Relaxed surfaces of Ga2Ni2Ge (P3m1)

Miller indices refer to the conventional cell with roughly a = 4.0 Å, c = 4.9 Å. A slab's termination, or an adsorbate's site, needn't be the most stable one. Unless it was free, the lattice is the bulk crystal's, which may come from another functional.

A (11-20) slab (8 Ga, 4 Ge and 8 Ni atoms), relaxed in r2SCAN:
20
Lattice="4.7828 0 0 0 7.0477 0 0 0 20.0835" pbc="T T F"
Ge 1.691 2.415 6.895
Ga 3.105 4.69 6.91
Ga 0.026 7.025 6.89
Ni 4.117 2.311 7.036
Ni 0.699 4.708 7.112
Ga 3.064 1.185 8.956
Ga 4.741 3.512 9.01
Ge 1.716 5.878 8.986
Ni 0.695 1.141 9.085
Ni 4.089 5.897 9.094
Ni 4.089 2.373 10.989
Ni 0.695 4.665 10.998
Ge 1.716 2.354 11.097
Ga 3.064 4.708 11.128
Ga 4.741 7.036 11.073
Ni 0.699 1.184 12.971
Ni 4.117 5.835 13.047
Ga 3.105 1.167 13.173
Ga 0.026 3.501 13.193
Ge 1.691 5.939 13.188

A (11-20) slab with C added as an adsorbate (1 C, 16 Ga, 8 Ge and 16 Ni atoms), relaxed in r2SCAN with the first 20 atoms held:
41
Lattice="4.7828 7.0477 0 -4.7828 7.0477 0 0 0 20.0835" pbc="T T F"
Ga -4.757 7.025 5.64
Ga 0.026 7.025 5.64
Ge -3.092 9.463 5.645
Ge 1.691 9.463 5.645
Ga -1.678 4.69 5.66
Ga 3.105 4.69 5.66
Ni -0.666 2.311 5.786
Ni -0.666 9.359 5.786
Ni 0.699 4.708 5.862
Ni 0.699 11.756 5.862
Ge -3.067 5.878 7.736
Ge 1.716 5.878 7.736
Ga -1.719 8.232 7.706
Ga 3.064 8.232 7.706
Ni 0.695 1.141 7.835
Ga -0.041 3.512 7.76
Ni -0.694 5.897 7.844
Ni 0.695 8.189 7.835
Ga -0.041 10.56 7.76
Ni -0.694 12.944 7.844
Ni 0.721 11.72 9.736
Ni -0.731 2.368 9.794
Ni 0.704 4.656 9.813
Ga 3.085 4.71 9.786
Ga 4.748 7.027 9.8
Ga -0.054 7.063 9.799
Ge -3.11 9.39 9.784
Ni -0.719 9.433 9.779
Ge 1.689 9.425 9.805
Ga -1.696 4.731 9.925
Ni 0.598 1.108 11.741
Ni -0.605 6.006 11.834
Ni 0.55 8.328 11.786
Ni -0.571 12.86 11.766
Ga 2.975 7.983 11.918
Ga -1.817 8.343 11.909
Ga 0.007 3.411 11.975
Ge -3.045 5.944 11.978
Ga 0.111 10.627 11.962
Ge 1.999 5.023 12.233
C 1.078 6.705 12.234

A (11-20) slab with C added as an adsorbate (1 C, 16 Ga, 8 Ge and 16 Ni atoms), relaxed in r2SCAN with the first 20 atoms held:
41
Lattice="4.7828 7.0477 0 -4.7828 7.0477 0 0 0 20.0835" pbc="T T F"
Ga -4.757 7.025 5.64
Ga 0.026 7.025 5.64
Ge -3.092 9.463 5.645
Ge 1.691 9.463 5.645
Ga -1.678 4.69 5.66
Ga 3.105 4.69 5.66
Ni -0.666 2.311 5.786
Ni -0.666 9.359 5.786
Ni 0.699 4.708 5.862
Ni 0.699 11.756 5.862
Ge -3.067 5.878 7.736
Ge 1.716 5.878 7.736
Ga -1.719 8.232 7.706
Ga 3.064 8.232 7.706
Ni 0.695 1.141 7.835
Ga -0.041 3.512 7.76
Ni -0.694 5.897 7.844
Ni 0.695 8.189 7.835
Ga -0.041 10.56 7.76
Ni -0.694 12.944 7.844
Ni -0.73 2.383 9.747
Ni 0.681 4.642 9.724
Ga -1.738 4.71 9.847
Ga 3.049 4.71 9.845
Ga -0.075 7.037 9.789
Ga 4.751 7.066 9.801
Ge -3.079 9.439 9.817
Ni -0.709 9.409 9.758
Ge 1.668 9.388 9.845
Ni 0.653 11.684 10.072
Ni 0.725 1.243 11.702
Ni -0.593 5.818 11.723
Ni 3.962 6.008 11.715
Ni 0.675 8.049 11.736
Ge 1.692 5.89 11.924
Ga 3.081 8.27 11.912
Ga -0.023 3.506 11.971
Ge -2.863 6.151 12.011
Ga -1.672 8.473 11.973
C 0.575 11.9 12.095
Ga 0.468 10.085 12.545

A (11-20) slab (16 Ga, 8 Ge and 16 Ni atoms), relaxed in r2SCAN with the first 20 atoms held:
40
Lattice="4.7828 7.0477 0 -4.7828 7.0477 0 0 0 20.0835" pbc="T T F"
Ga -4.757 7.025 5.64
Ga 0.026 7.025 5.64
Ge -3.092 9.463 5.645
Ge 1.691 9.463 5.645
Ga -1.678 4.69 5.66
Ga 3.105 4.69 5.66
Ni -0.666 2.311 5.786
Ni -0.666 9.359 5.786
Ni 0.699 4.708 5.862
Ni 0.699 11.756 5.862
Ge -3.067 5.878 7.736
Ge 1.716 5.878 7.736
Ga -1.719 8.232 7.706
Ga 3.064 8.232 7.706
Ni 0.695 1.141 7.835
Ga -0.041 3.512 7.76
Ni -0.694 5.897 7.844
Ni 0.695 8.189 7.835
Ga -0.041 10.56 7.76
Ni -0.694 12.944 7.844
Ni -0.694 2.367 9.741
Ni 0.695 4.665 9.75
Ni -0.693 9.415 9.741
Ni 0.695 11.713 9.749
Ga -0.034 7.035 9.828
Ga 4.748 7.035 9.829
Ge -3.068 9.403 9.849
Ga -1.718 4.713 9.888
Ga 3.065 4.713 9.888
Ge 1.715 9.403 9.85
Ni 0.7 1.188 11.73
Ni 0.7 8.237 11.729
Ni -0.665 5.842 11.8
Ni -0.664 12.89 11.8
Ga 0.034 3.508 11.947
Ga -1.675 8.222 11.934
Ga 3.108 8.224 11.935
Ga 0.033 10.555 11.949
Ge -3.091 5.951 11.961
Ge 1.693 5.952 11.959

A (11-20) slab with CH3 added as an adsorbate (1 C, 16 Ga, 8 Ge, 3 H and 16 Ni atoms), relaxed in r2SCAN with the first 20 atoms held:
44
Lattice="4.7828 7.0477 0 -4.7828 7.0477 0 0 0 20.0835" pbc="T T F"
Ga -4.757 7.025 5.64
Ga 0.026 7.025 5.64
Ge -3.092 9.463 5.645
Ge 1.691 9.463 5.645
Ga -1.678 4.69 5.66
Ga 3.105 4.69 5.66
Ni -0.666 2.311 5.786
Ni -0.666 9.359 5.786
Ni 0.699 4.708 5.862
Ni 0.699 11.756 5.862
Ge -3.067 5.878 7.736
Ge 1.716 5.878 7.736
Ga -1.719 8.232 7.706
Ga 3.064 8.232 7.706
Ni 0.695 1.141 7.835
Ga -0.041 3.512 7.76
Ni -0.694 5.897 7.844
Ni 0.695 8.189 7.835
Ga -0.041 10.56 7.76
Ni -0.694 12.944 7.844
Ni -0.706 9.418 9.732
Ni -0.697 2.386 9.828
Ni 0.684 4.643 9.798
Ga 0.003 7.032 9.797
Ge -3.082 9.396 9.827
Ge 1.695 9.433 9.794
Ni 0.691 11.707 9.758
Ga 0.012 14.075 9.825
Ga -1.735 4.742 9.872
Ga 3.057 4.717 9.872
Ni 0.701 1.154 11.748
Ga 3.059 8.14 11.721
Ni 0.683 8.24 11.701
Ni -0.693 5.884 11.756
Ga -1.671 8.159 11.785
Ni -0.692 12.868 11.782
Ga 0.027 3.572 11.927
Ga 0.016 10.542 11.943
Ge -3.106 5.909 11.998
Ge 1.667 5.958 11.978
C 0.462 2.736 13.71
H 0.676 1.653 13.768
H 1.316 3.269 14.122
H -0.423 2.91 14.324

A (11-20) slab with CH3 added as an adsorbate (1 C, 16 Ga, 8 Ge, 3 H and 16 Ni atoms), relaxed in r2SCAN with the first 20 atoms held:
44
Lattice="4.7828 7.0477 0 -4.7828 7.0477 0 0 0 20.0835" pbc="T T F"
Ga -4.757 7.025 5.64
Ga 0.026 7.025 5.64
Ge -3.092 9.463 5.645
Ge 1.691 9.463 5.645
Ga -1.678 4.69 5.66
Ga 3.105 4.69 5.66
Ni -0.666 2.311 5.786
Ni -0.666 9.359 5.786
Ni 0.699 4.708 5.862
Ni 0.699 11.756 5.862
Ge -3.067 5.878 7.736
Ge 1.716 5.878 7.736
Ga -1.719 8.232 7.706
Ga 3.064 8.232 7.706
Ni 0.695 1.141 7.835
Ga -0.041 3.512 7.76
Ni -0.694 5.897 7.844
Ni 0.695 8.189 7.835
Ga -0.041 10.56 7.76
Ni -0.694 12.944 7.844
Ni 0.701 4.665 9.728
Ni 0.708 11.722 9.736
Ni -0.671 2.354 9.764
Ga -1.715 4.712 9.806
Ga 0.014 7.029 9.808
Ge -3.059 9.387 9.821
Ni -0.698 9.42 9.802
Ge 1.729 9.389 9.817
Ga 3.068 4.712 9.894
Ga 4.774 7.046 9.855
Ni 0.732 8.222 11.702
Ni 0.678 1.256 11.809
Ga -0.165 3.567 11.841
Ge -3.105 5.872 11.837
Ni -0.693 5.876 11.767
Ni -0.682 12.877 11.801
Ga 0.135 10.555 11.93
Ge 1.678 5.936 11.979
Ga -1.629 8.196 11.959
Ga 3.093 8.199 11.959
C -2.761 8.769 13.573
H 0.924 1.592 13.7
H -2.523 9.8 13.824
H -2.33 8.085 14.305

A (11-20) slab with CH3 added as an adsorbate (1 C, 16 Ga, 8 Ge, 3 H and 16 Ni atoms), relaxed in r2SCAN with the first 20 atoms held:
44
Lattice="4.7828 7.0477 0 -4.7828 7.0477 0 0 0 20.0835" pbc="T T F"
Ga -4.757 7.025 5.64
Ga 0.026 7.025 5.64
Ge -3.092 9.463 5.645
Ge 1.691 9.463 5.645
Ga -1.678 4.69 5.66
Ga 3.105 4.69 5.66
Ni -0.666 2.311 5.786
Ni -0.666 9.359 5.786
Ni 0.699 4.708 5.862
Ni 0.699 11.756 5.862
Ge -3.067 5.878 7.736
Ge 1.716 5.878 7.736
Ga -1.719 8.232 7.706
Ga 3.064 8.232 7.706
Ni 0.695 1.141 7.835
Ga -0.041 3.512 7.76
Ni -0.694 5.897 7.844
Ni 0.695 8.189 7.835
Ga -0.041 10.56 7.76
Ni -0.694 12.944 7.844
Ni -0.701 2.345 9.735
Ni 0.687 4.643 9.722
Ni -0.675 9.419 9.745
Ni 0.699 11.716 9.739
Ga -0.041 7.049 9.825
Ga 4.767 7.041 9.816
Ge -3.051 9.421 9.844
Ga -1.715 4.707 9.871
Ge 1.715 9.412 9.851
Ga 3.047 4.741 9.967
Ni 0.721 1.204 11.718
Ni 0.701 8.26 11.739
Ni -0.605 5.857 11.759
Ni -0.626 12.927 11.778
Ga 0.013 3.518 11.91
Ge -3.051 5.968 11.913
Ga 3.127 8.246 11.9
Ga -1.659 8.243 11.955
Ga 0.011 10.576 11.954
Ge 1.736 6.093 12.355
H 2.093 4.501 14.339
C 1.847 5.561 14.276
H 0.891 5.75 14.761
H 2.633 6.147 14.751
